Relaxed structures from a DFT study of these cases:
- a Ga vacancy near the interface of amorphous Al2O3 on amorphous InGa3Zn2O8
- a Ga vacancy with added 3 H near the interface of amorphous Al2O3 on amorphous InGa3Zn2O8

They can include metastable forms and reference structures, such as a clean host or a free molecule. Learned potentials proposed many of the starting structures, and made any amorphous part.

A periodic cell (Al52Ga29H3In10O158Zn20, charge +2), relaxed in r2SCAN:
272
Lattice="11 0 0 0 11 0 0 0 25.3497" pbc="T T T"
Ga 8.362 3.831 0.167
O 7.829 9.362 0.225
O 0.295 9.88 0.272
In 2.528 3.885 0.443
Zn 7.471 0.321 0.675
Zn 3.623 0.673 0.717
O 5.635 7.149 0.74
Ga 9.573 9.091 0.866
Ga 5.567 5.219 1.019
O 8.908 5.411 1.067
Ga 3.463 7.291 1.052
O 5.802 3.197 1.243
O 3.7 5.429 1.207
In 10.929 6.171 1.154
O 1.519 7.693 1.2
O 9.041 2.729 1.51
Zn 10.984 2.867 1.615
O 0.389 0.983 1.73
O 2.998 2.28 1.741
Zn 1.46 9.619 1.875
O 3.227 10.277 1.995
O 8.967 10.529 2.102
O 6.269 0.382 2.229
O 9.809 7.764 2.245
O 0.728 4.501 2.28
Zn 8.214 6.347 2.63
Ga 6.025 2.125 2.679
O 3.952 7.812 2.842
O 5.979 5.51 2.903
Ga 10.275 0.382 3.067
Zn 8.804 3.516 3.185
O 7.268 7.917 3.25
In 7.286 9.963 3.409
Ga 2.799 1.971 3.515
Ga 5.602 7.28 3.543
O 0.324 9.804 3.546
Ga 3.848 9.886 3.649
O 4.63 2.577 3.943
Zn 4.676 4.598 3.931
O 0.932 6.794 3.913
Ga 10.604 8.044 3.881
O 7.279 2.499 3.997
Ga 1.144 4.883 4.028
O 8.863 5.161 4.086
O 9.935 1.803 4.228
Zn 2.795 7.144 4.408
O 2.914 0.426 4.514
O 1.641 2.96 4.516
O 5.471 9.675 4.45
O 3.003 5.203 4.619
O 8.6 10.624 4.93
Zn 1.472 10.1 5.041
Ga 8.25 1.441 5.232
O 3.039 8.892 5.154
O 5.148 7.129 5.396
Ga 5.489 2.453 5.629
O 9.956 8.051 5.574
Zn 10.846 2.73 5.727
O 5.989 4.245 5.804
O 0.355 4.742 5.755
In 8.041 4.768 5.915
O 6.585 1.091 6.132
Ga 4.822 8.869 6.136
In 2.317 3.956 6.432
O 8.803 2.783 6.496
Zn 10.678 6.418 6.552
In 8.812 9.398 6.626
Zn 4.985 5.71 6.704
Zn 2.803 0.646 6.753
O 3.951 2.414 6.755
O 1.094 10.602 6.796
O 6.777 9.042 7.05
O 4.483 10.495 7.097
O 1.059 2.458 7.278
O 8.963 5.882 7.335
O 1.138 7.369 7.418
O 3.389 5.162 7.63
Ga 6.348 10.884 7.641
Ga 0.876 9.115 7.827
O 8.407 0.134 8.017
O 4.215 8.176 8.132
Zn 2.78 6.835 8.226
O 5.945 5.979 8.348
O 10.044 9.118 8.426
Ga 4.425 2.151 8.544
In 8.084 2.319 8.496
O 6.11 1.509 8.71
O 3.264 0.791 8.945
In 6.266 7.938 8.911
Ga 0.377 2.666 8.956
Ga 3.907 9.895 8.993
Zn 8.884 5.234 9.15
O 1.964 9.421 9.275
O 9.752 3.356 9.391
O 5.888 10.018 9.402
O 7.351 3.991 9.543
O 10.991 0.937 9.623
Ga 9.46 10.89 9.639
Ga 5.754 4.793 9.691
O 4.42 3.467 9.848
O 1.549 3.869 9.815
Ga 9.647 8.002 9.889
Zn 1.688 0.168 10.011
O 7.957 7.292 9.963
O 10.375 6.35 10.063
H 1.683 7.674 10.208
O 8.233 1.121 10.477
O 2.265 6.933 10.483
Zn 6.341 0.507 10.605
Ga 2.892 3.146 10.837
O 5.299 7.268 10.918
O 9.737 9.535 10.962
O 3.801 9.688 11.03
In 0.671 5.288 11.2
O 5.59 5.872 11.329
O 2.269 1.503 11.382
Ga 3.604 7.952 11.367
In 9.173 2.65 11.593
Zn 7.946 6.422 11.746
O 5.251 1.201 12.026
O 10.968 3.519 12.111
O 8.385 4.641 12.141
Zn 3.651 0.142 12.337
O 3.059 4.178 12.373
O 10.222 1 12.814
Ga 1.001 1.388 12.792
Ga 9.909 9.188 12.818
O 8.373 7.949 12.893
H 2.596 3.661 13.094
Zn 4.66 5.072 13.077
H 2.695 6.712 13.099
O 3.53 7.212 13.058
O 0.466 8.317 13.059
O 0.714 5.651 13.288
Ga 6.121 2.035 13.386
O 2.015 10.926 13.375
O 7.997 2.207 13.543
O 6.077 3.88 13.513
Al 7.914 4.168 13.777
Al 0.177 4.053 13.892
O 6.581 10.269 13.866
O 1.423 2.725 13.954
Ga 7.197 8.611 14.107
Al 0.63 7.109 14.292
O 9.582 10.026 14.456
Ga 9.385 0.973 14.574
O 9.539 4.045 14.6
O 7.531 5.682 14.744
O 4.27 5.709 14.982
Al 3.798 7.519 14.978
O 5.788 7.655 15.016
O 5.498 1.547 15.097
O 3.422 9.304 15.086
Al 2.045 10.448 15.051
O 2.109 6.809 15.214
Al 6.421 0.053 15.406
O 10.3 7.29 15.453
O 3.222 3.45 15.6
Al 5.933 5.792 15.612
O 10.561 1.911 15.819
Al 1.58 2.516 15.774
O 0.815 4.287 15.758
Al 2.558 5.109 15.788
Al 8.742 6.5 15.808
O 8.054 0.458 15.941
O 8.149 8.305 15.899
O 2.337 0.919 15.982
Al 9.991 9.049 15.96
O 0.719 9.673 15.975
Al 4.744 2.813 16.162
Al 9.872 3.561 16.366
O 5.875 4.171 16.476
O 5.75 9.863 16.518
Al 4.091 9.429 16.74
Al 6.54 8.25 16.787
O 9.029 5.17 16.946
O 8.174 2.88 16.987
O 4.124 7.68 16.97
O 6.789 6.436 17.134
Al 7.38 4.39 17.396
Al 8.055 1.237 17.527
O 2.634 5.338 17.543
O 4.402 1.963 17.642
O 1.634 2.571 17.735
Al 1.2 9.666 17.717
O 2.946 10.223 17.666
Al 2.773 1.053 17.894
O 10.227 9.156 18.006
Al 2.922 6.991 18.12
O 10.438 3.49 18.172
O 1.472 7.997 18.18
O 6.617 0.626 18.337
Al 1.31 4.345 18.337
O 9.464 0.851 18.5
Al 0.03 1.823 18.532
O 6.951 8.564 18.468
O 0.972 0.224 18.564
O 0.234 5.744 18.569
Al 9.576 5.073 18.926
Al 7.35 6.849 18.948
Al 10.857 7.447 18.922
O 9.101 6.894 19.022
O 7.589 4.824 19.09
Al 5.218 1.581 19.203
Al 9.56 10.271 19.33
Al 6.47 10.083 19.422
O 4.807 9.37 19.625
O 3.481 0.966 19.656
O 3.541 6.814 19.739
O 2.013 4.246 20.04
O 6.053 2.928 20.121
O 6.041 6.463 20.083
O 0.588 1.908 20.239
O 8.072 10.115 20.225
Al 1.097 0.159 20.468
Al 6.222 4.717 20.535
O 5.788 0.476 20.623
O 9.874 4.716 20.647
O 0.281 7.513 20.645
Al 4.992 7.857 20.629
O 2.217 9.756 20.587
Al 3.888 10.506 20.668
Al 3.042 5.513 20.807
O 10.558 10.312 20.751
Al 1.431 3.037 21.228
O 4.459 4.615 21.396
Al 6.653 1.829 21.482
Al 0.137 5.834 21.516
Al 1.828 8.161 21.514
O 6.349 8.63 21.566
O 8.338 2.345 21.945
O 1.89 6.262 21.903
O 3.687 8.183 21.884
Al 7.716 9.593 21.89
O 7.275 4.881 22.027
Al 8.962 4.21 22.116
O 1.107 0.405 22.276
O 2.783 2.444 22.258
O 0.526 3.999 22.355
O 4.019 10.932 22.488
Al 10.731 10.172 22.579
Al 4.213 3.401 22.674
O 9.2 9.055 22.708
O 5.701 2.46 22.848
O 9.867 6.019 22.751
O 7.202 0.108 22.856
O 0.93 8.825 23.028
Al 2.583 0.816 23.053
O 5.084 6.386 23.442
Al 8.552 1.382 23.45
Al 6.65 5.745 23.454
Al 9.321 7.461 23.52
Al 4.284 7.9 23.492
Al 5.474 10.801 23.533
O 10.043 0.472 23.874
O 9.356 3.711 23.898
Al 0.123 3.949 24.03
O 7.659 7.098 24.03
O 5.459 9.133 24.142
O 4.098 3.466 24.442
O 2.201 0.509 24.718
O 2.988 8.019 24.686
O 7.579 1.932 24.848
Al 5.763 2.614 24.774
O 6.676 4.54 24.818
Al 1.155 8.376 24.768
O 5.209 0.851 24.94
O 0.631 2.58 25.039
O 0.989 5.154 24.969
O 10.35 7.699 24.954
Al 6.641 8.165 25.054
Al 0.476 0.731 25.211

A periodic cell (Al52Ga29H3In10O158Zn20, charge +2), relaxed in r2SCAN:
272
Lattice="11 0 0 0 11 0 0 0 25.3497" pbc="T T T"
Ga 8.405 3.845 0.183
O 7.883 9.37 0.266
O 0.336 9.905 0.295
In 2.584 3.927 0.417
Zn 7.503 0.316 0.63
Zn 3.654 0.672 0.683
O 5.694 7.203 0.823
Ga 9.632 9.09 0.91
Ga 5.611 5.251 0.987
O 8.977 5.412 1.103
Ga 3.476 7.348 1.073
O 5.866 3.205 1.226
O 3.747 5.472 1.223
In 10.993 6.178 1.17
O 1.549 7.715 1.221
O 9.079 2.727 1.526
Zn 0.032 2.899 1.629
O 0.458 1.009 1.745
O 3.056 2.313 1.68
O 3.372 10.124 1.797
Zn 1.528 9.683 1.891
O 6.336 0.369 2.191
O 9.052 10.515 2.157
O 0.813 4.519 2.326
O 9.905 7.763 2.302
Ga 6.066 2.103 2.635
Zn 8.333 6.366 2.682
O 6.048 5.496 2.872
O 3.98 7.833 2.877
Ga 10.381 0.367 3.087
Zn 8.817 3.469 3.208
O 7.334 7.929 3.276
Ga 5.664 7.268 3.421
In 7.349 9.979 3.408
Ga 2.855 2.029 3.454
Ga 3.926 9.882 3.528
O 0.455 9.83 3.605
O 4.692 2.594 3.883
Zn 4.733 4.601 3.89
Ga 10.772 8.072 3.909
O 1.091 6.802 3.974
O 7.277 2.411 4.055
Ga 1.291 4.905 4.066
O 8.948 5.108 4.106
O 2.939 0.389 4.184
O 9.986 1.78 4.251
O 1.74 2.977 4.542
Zn 2.913 7.21 4.546
O 5.516 9.855 4.462
O 3.142 5.216 4.786
O 8.592 10.614 5.002
Zn 1.678 10.349 5.135
O 3.116 9.009 5.208
Ga 8.333 1.427 5.303
O 5.162 7.254 5.283
Ga 5.635 2.494 5.539
O 9.993 7.932 5.548
Zn 10.873 2.832 5.675
O 6.057 4.315 5.692
O 0.523 4.718 5.81
In 8.088 4.764 5.921
Ga 4.871 9 6.094
O 6.727 1.263 6.398
O 8.91 2.796 6.516
In 2.47 3.913 6.506
Zn 5.071 5.832 6.51
Zn 10.695 6.321 6.541
O 4.08 2.525 6.627
In 8.9 9.332 6.607
O 0.569 10.317 6.661
O 6.834 9.038 7.072
O 4.639 10.616 7.242
O 1.297 7.11 7.34
O 0.964 2.522 7.386
O 9.05 5.768 7.386
Ga 0.787 8.796 7.701
Zn 1.31 0.648 7.773
O 3.711 5.083 7.846
Ga 6.505 10.77 7.817
Ga 4.347 1.413 8.003
O 4.205 8.193 7.972
O 8.458 0.058 8.142
O 6.195 6.042 8.07
O 10.02 8.759 8.321
In 7.892 2.295 8.441
Zn 2.877 6.774 8.364
O 2.956 0.643 8.887
O 5.974 1.325 8.88
In 6.242 7.908 8.913
Zn 8.136 5.394 9.024
Ga 3.803 9.787 8.954
Ga 0.166 2.82 9.065
Ga 5.246 4.762 9.104
O 1.836 9.318 9.111
O 6.89 3.909 9.261
O 0.059 0.886 9.486
O 9.49 3.293 9.486
O 5.81 9.869 9.56
Ga 9.417 0.01 9.793
O 4.296 3.12 9.786
O 1.469 3.939 9.773
Ga 9.608 7.998 9.918
O 7.937 7.207 9.955
H 4.987 2.609 10.246
H 1.562 7.632 10.229
Zn 1.639 10.817 10.345
O 2.201 6.926 10.443
O 8.138 1.117 10.576
O 5.004 7.142 10.561
Zn 6.3 0.374 10.739
O 4.845 5.688 10.744
O 10.295 6.528 10.693
Ga 2.73 3.044 10.771
O 9.808 9.584 10.937
O 3.472 9.709 11.013
In 0.799 5.325 11.332
O 2.118 1.439 11.368
Ga 3.527 7.932 11.457
In 9.088 2.691 11.662
Zn 8.567 6.406 11.843
O 5.131 1.258 12.009
O 10.965 3.492 12.109
O 8.268 4.603 12.117
O 2.922 4.159 12.261
Zn 3.591 0.163 12.414
O 10.134 1.014 12.834
Ga 0.91 1.446 12.83
Zn 4.526 5.273 12.901
O 8.463 8.016 12.894
Ga 9.968 9.226 12.855
H 2.516 3.665 13.028
O 3.823 7.172 13.021
O 0.541 8.386 13.094
Ga 5.976 2.186 13.356
O 0.571 5.655 13.373
O 1.933 10.96 13.389
O 7.844 2.277 13.507
O 5.923 4.028 13.47
Al 7.824 4.189 13.777
O 6.591 10.248 13.791
Al 0.124 4.051 13.944
O 1.396 2.748 13.983
Ga 7.214 8.592 14.105
Al 0.665 7.139 14.306
O 9.615 10.05 14.498
Ga 9.38 0.968 14.627
O 9.476 3.972 14.592
O 7.545 5.707 14.734
Al 3.791 7.502 14.792
O 5.433 1.564 15.041
O 4.243 5.722 15.046
O 5.804 7.655 15.007
O 3.398 9.299 15.034
Al 2.016 10.449 15.059
O 2.121 6.844 15.229
Al 6.395 0.075 15.312
O 10.296 7.309 15.455
O 3.198 3.466 15.621
Al 5.92 5.786 15.572
O 10.553 1.899 15.848
Al 1.583 2.535 15.802
O 0.775 4.282 15.802
Al 2.591 5.153 15.794
Al 8.724 6.53 15.84
O 8.006 0.51 15.9
O 8.13 8.325 15.905
O 2.333 0.926 15.978
Al 9.996 9.043 15.99
O 0.722 9.672 16.002
Al 4.728 2.83 16.156
Al 9.869 3.567 16.381
O 5.898 4.158 16.44
O 5.741 9.903 16.45
Al 4.089 9.437 16.67
Al 6.451 8.24 16.768
O 9.044 5.175 16.941
O 8.178 2.891 17.017
O 4.241 7.733 17.04
O 6.815 6.421 17.116
Al 7.382 4.413 17.388
Al 8.051 1.242 17.516
O 4.413 1.974 17.638
O 2.652 5.366 17.555
O 2.974 10.228 17.646
O 1.642 2.572 17.747
Al 1.23 9.664 17.73
Al 2.789 1.054 17.89
O 10.246 9.149 18.022
Al 2.99 7.021 18.119
O 10.439 3.49 18.191
O 1.51 7.998 18.191
O 6.622 0.632 18.334
Al 1.325 4.361 18.33
O 6.939 8.581 18.433
O 9.466 0.832 18.485
Al 0.034 1.825 18.534
O 0.992 0.225 18.571
O 0.243 5.747 18.579
Al 9.582 5.08 18.928
Al 7.364 6.876 18.921
Al 10.882 7.452 18.92
O 9.114 6.908 19.011
O 7.603 4.838 19.087
Al 5.232 1.596 19.201
Al 9.566 10.261 19.335
Al 6.485 10.1 19.391
O 3.504 0.97 19.655
O 4.848 9.383 19.677
O 3.57 6.832 19.756
O 2.036 4.252 20.038
O 6.063 2.957 20.114
O 6.073 6.49 20.08
O 0.601 1.913 20.242
O 8.073 10.075 20.224
Al 1.11 0.164 20.467
Al 6.254 4.747 20.526
O 5.825 0.505 20.627
O 0.297 7.531 20.647
O 2.238 9.763 20.595
O 9.884 4.743 20.656
Al 5.019 7.864 20.654
Al 3.905 10.518 20.675
Al 3.057 5.525 20.802
O 10.564 10.328 20.757
Al 1.449 3.047 21.223
O 4.489 4.655 21.408
Al 6.677 1.866 21.465
Al 0.15 5.855 21.512
Al 1.851 8.165 21.522
O 6.361 8.594 21.654
O 8.363 2.36 21.947
O 1.902 6.267 21.901
O 3.706 8.178 21.909
Al 7.73 9.578 21.9
O 7.299 4.906 22.032
Al 8.986 4.227 22.126
O 1.131 0.415 22.273
O 2.813 2.465 22.255
O 0.539 4 22.356
O 4.045 10.942 22.49
Al 10.754 10.181 22.582
Al 4.247 3.424 22.665
O 9.226 9.065 22.72
O 5.737 2.485 22.842
O 9.903 6.041 22.769
O 7.238 0.1 22.869
Al 2.607 0.834 23.041
O 0.951 8.837 23.04
Al 8.575 1.375 23.438
Al 6.692 5.778 23.459
O 5.122 6.409 23.536
Al 9.36 7.481 23.542
Al 4.319 7.924 23.512
Al 5.506 10.808 23.527
O 10.071 0.482 23.878
O 9.379 3.748 23.909
Al 0.145 3.969 24.033
O 7.699 7.119 24.063
O 5.485 9.158 24.184
O 4.151 3.505 24.433
O 2.219 0.546 24.704
O 3.011 8.033 24.694
O 7.623 1.947 24.841
Al 5.806 2.629 24.759
O 6.73 4.574 24.829
Al 1.187 8.402 24.784
O 5.25 0.875 24.922
O 1.029 5.167 24.973
O 10.386 7.717 24.983
O 0.634 2.604 25.054
Al 6.678 8.189 25.08
Al 0.502 0.756 25.211

A periodic cell (Al52Ga29H3In10O158Zn20, charge +2), relaxed in r2SCAN:
272
Lattice="11 0 0 0 11 0 0 0 25.3497" pbc="T T T"
Ga 8.413 3.815 0.177
O 7.855 9.331 0.29
O 0.343 9.865 0.309
In 2.57 3.862 0.396
Zn 7.498 0.298 0.657
Zn 3.653 0.636 0.71
O 5.625 7.138 0.78
Ga 9.618 9.062 0.918
Ga 5.67 5.218 0.991
O 8.955 5.386 1.123
Ga 3.488 7.298 1.113
O 5.862 3.193 1.218
In 10.98 6.148 1.202
O 1.552 7.666 1.252
O 3.751 5.346 1.399
O 9.089 2.701 1.516
Zn 0.043 2.873 1.647
O 0.452 0.981 1.741
O 3.053 2.298 1.716
O 3.364 10.088 1.829
Zn 1.519 9.628 1.913
O 9.031 10.495 2.146
O 6.331 0.387 2.223
O 9.89 7.745 2.323
O 0.772 4.504 2.377
Ga 6.061 2.127 2.658
Zn 8.326 6.353 2.699
O 6.016 5.445 2.906
O 3.98 7.774 2.906
Ga 10.364 0.34 3.077
Zn 8.836 3.477 3.183
Zn 4.286 4.635 3.343
O 7.299 7.902 3.251
In 7.326 9.953 3.416
Ga 2.849 2.022 3.501
Ga 5.656 7.201 3.507
O 0.431 9.805 3.614
Ga 3.918 9.865 3.562
O 4.674 2.689 3.868
Ga 10.729 8.055 3.949
O 1.052 6.795 4.012
O 7.286 2.463 4.05
Ga 1.204 4.906 4.133
O 9.027 5.106 4.101
O 2.933 0.383 4.211
O 9.985 1.765 4.222
O 5.508 9.828 4.482
O 1.714 2.981 4.565
Zn 2.875 7.208 4.582
O 3.106 5.216 4.784
O 8.595 10.602 4.979
Zn 1.651 10.34 5.139
O 3.099 9.008 5.214
Ga 8.33 1.42 5.272
O 5.147 7.256 5.324
Ga 5.655 2.608 5.512
O 9.959 7.903 5.594
Zn 10.938 2.726 5.678
O 0.487 4.702 5.897
In 8.259 4.69 5.936
O 6.246 4.283 5.959
Ga 4.858 9.003 6.137
O 6.725 1.286 6.337
Zn 5.05 5.724 6.385
O 8.993 2.73 6.517
O 4.088 2.59 6.608
In 2.463 3.94 6.573
In 8.926 9.375 6.634
O 0.513 10.295 6.646
Zn 10.671 6.326 6.658
O 6.851 9.084 7.098
O 4.642 10.694 7.216
O 1.005 2.444 7.366
O 1.332 7.096 7.366
O 8.971 5.784 7.506
Ga 0.784 8.778 7.699
Ga 6.503 10.846 7.749
Zn 1.357 0.568 7.784
O 3.823 5.135 7.877
H 7.185 6.005 7.855
O 4.232 8.274 7.94
Ga 4.37 1.516 8.017
O 6.231 6.211 7.978
O 8.486 0.076 8.118
In 7.923 2.321 8.414
Zn 2.949 6.821 8.417
O 10.025 8.738 8.357
O 6.029 1.403 8.841
O 2.997 0.706 8.89
Ga 3.819 9.875 8.918
In 6.268 8.04 8.991
O 1.852 9.425 9.032
Ga 0.24 2.748 9.071
Ga 5.371 4.776 9.118
O 7.063 4.061 9.156
Zn 8.794 5.143 9.393
O 0.087 0.851 9.509
O 9.554 3.252 9.48
O 5.781 9.981 9.555
O 1.473 3.945 9.67
O 4.352 3.152 9.765
Ga 9.442 10.966 9.77
Ga 9.598 7.947 9.952
O 7.88 7.31 10.069
H 1.495 7.787 10.171
H 4.977 2.613 10.286
O 4.771 7.12 10.277
O 10.21 6.275 10.409
O 2.083 7.054 10.424
Zn 1.703 10.876 10.378
O 8.181 1.098 10.557
Zn 6.326 0.441 10.739
O 5.176 5.778 10.727
Ga 2.76 3.205 10.8
O 9.846 9.549 10.939
O 3.444 9.749 10.989
In 0.848 5.325 11.347
O 2.175 1.545 11.36
Ga 3.463 7.963 11.42
In 9.099 2.613 11.728
Zn 8.314 6.455 11.883
O 5.118 1.324 11.966
O 2.792 4.548 11.995
O 10.989 3.404 12.089
O 8.31 4.619 12.078
Zn 3.584 0.234 12.391
Ga 0.918 1.532 12.778
O 10.139 0.966 12.907
Zn 4.371 5.25 12.86
O 8.454 8.049 12.913
Ga 9.966 9.263 12.871
O 3.897 7.244 12.96
O 0.512 8.369 13.076
Ga 5.909 2.273 13.33
O 1.923 10.988 13.348
O 7.756 2.333 13.407
O 0.349 5.663 13.352
O 5.876 4.119 13.452
Al 7.833 4.189 13.741
O 6.601 10.27 13.763
Al 0.115 4.028 13.945
O 1.279 2.688 14.079
Ga 7.209 8.622 14.132
Al 0.595 7.117 14.294
O 9.462 3.845 14.594
O 9.631 10.018 14.551
Ga 9.505 0.912 14.733
O 7.58 5.708 14.699
Al 3.772 7.507 14.723
O 5.423 1.59 15.011
O 4.22 5.741 15.027
O 5.798 7.646 14.983
O 3.373 9.29 15.02
Al 2.005 10.463 15.021
O 2.098 6.822 15.137
Al 6.406 0.11 15.274
Al 5.92 5.763 15.485
O 10.281 7.303 15.5
O 3.189 3.466 15.633
Al 1.588 2.525 15.83
O 0.76 4.292 15.836
Al 2.58 5.153 15.77
O 8.013 0.546 15.884
Al 8.686 6.545 15.873
O 8.105 8.337 15.915
O 2.354 0.91 15.986
O 10.57 1.849 16.015
Al 10.007 9.022 16.037
O 0.735 9.677 16.005
Al 4.721 2.833 16.149
Al 9.869 3.555 16.401
O 5.903 4.158 16.396
O 5.742 9.92 16.403
Al 4.089 9.457 16.635
Al 6.395 8.224 16.758
O 9.044 5.161 16.93
O 8.17 2.89 17.061
O 6.836 6.406 17.075
O 4.285 7.764 17.064
Al 7.371 4.42 17.371
Al 8.052 1.235 17.524
O 2.652 5.39 17.536
O 4.432 1.976 17.638
Al 1.264 9.666 17.724
O 3.006 10.226 17.668
O 1.66 2.566 17.76
Al 2.809 1.052 17.893
O 10.247 9.137 18.025
Al 3.018 7.032 18.118
O 10.447 3.49 18.208
O 1.526 7.998 18.185
O 6.623 0.61 18.333
Al 1.324 4.364 18.306
O 6.915 8.569 18.417
O 9.453 0.811 18.51
Al 0.032 1.807 18.503
O 0.996 0.21 18.574
O 0.245 5.748 18.585
Al 9.584 5.075 18.919
Al 7.362 6.871 18.905
Al 10.89 7.451 18.911
O 9.114 6.905 18.995
O 7.59 4.848 19.075
Al 5.248 1.589 19.199
Al 9.559 10.239 19.347
Al 6.487 10.088 19.383
O 3.525 0.968 19.659
O 4.864 9.374 19.722
O 3.573 6.83 19.763
O 2.033 4.244 20.027
O 6.074 2.956 20.111
O 6.078 6.492 20.082
O 0.596 1.896 20.234
O 8.064 10.02 20.234
Al 1.096 0.153 20.471
Al 6.263 4.746 20.513
O 5.849 0.507 20.636
O 0.295 7.532 20.645
O 2.237 9.759 20.607
O 9.873 4.741 20.654
Al 5.021 7.851 20.683
Al 3.903 10.517 20.681
Al 3.052 5.512 20.791
O 10.556 10.311 20.771
Al 1.443 3.037 21.208
O 4.486 4.641 21.395
Al 6.677 1.876 21.462
Al 0.141 5.854 21.498
Al 1.851 8.152 21.525
O 6.353 8.551 21.72
O 1.894 6.248 21.894
O 3.694 8.158 21.929
Al 7.724 9.542 21.915
O 8.364 2.331 21.967
O 7.307 4.884 22.025
Al 8.997 4.204 22.127
O 1.125 0.398 22.285
O 2.805 2.458 22.261
O 0.527 3.977 22.353
O 4.045 10.934 22.495
Al 10.757 10.154 22.593
Al 4.243 3.419 22.657
O 9.227 9.039 22.737
O 5.734 2.478 22.846
O 9.911 6.03 22.774
O 7.237 0.052 22.903
Al 2.604 0.823 23.046
O 0.955 8.811 23.058
Al 8.562 1.323 23.446
Al 6.695 5.755 23.447
O 5.117 6.365 23.518
Al 4.307 7.878 23.526
Al 5.498 10.773 23.539
Al 9.355 7.457 23.558
O 10.07 0.453 23.899
O 9.388 3.745 23.917
Al 0.151 3.957 24.033
O 7.692 7.091 24.081
O 5.446 9.129 24.217
O 4.153 3.508 24.434
O 2.226 0.532 24.716
O 3.003 7.937 24.72
O 7.619 1.922 24.846
Al 5.806 2.604 24.753
O 6.742 4.55 24.819
Al 1.185 8.354 24.8
O 5.239 0.856 24.93
O 1.037 5.144 24.997
O 10.379 7.682 25.005
O 0.65 2.589 25.059
Al 6.653 8.157 25.085
Al 0.504 0.725 25.219
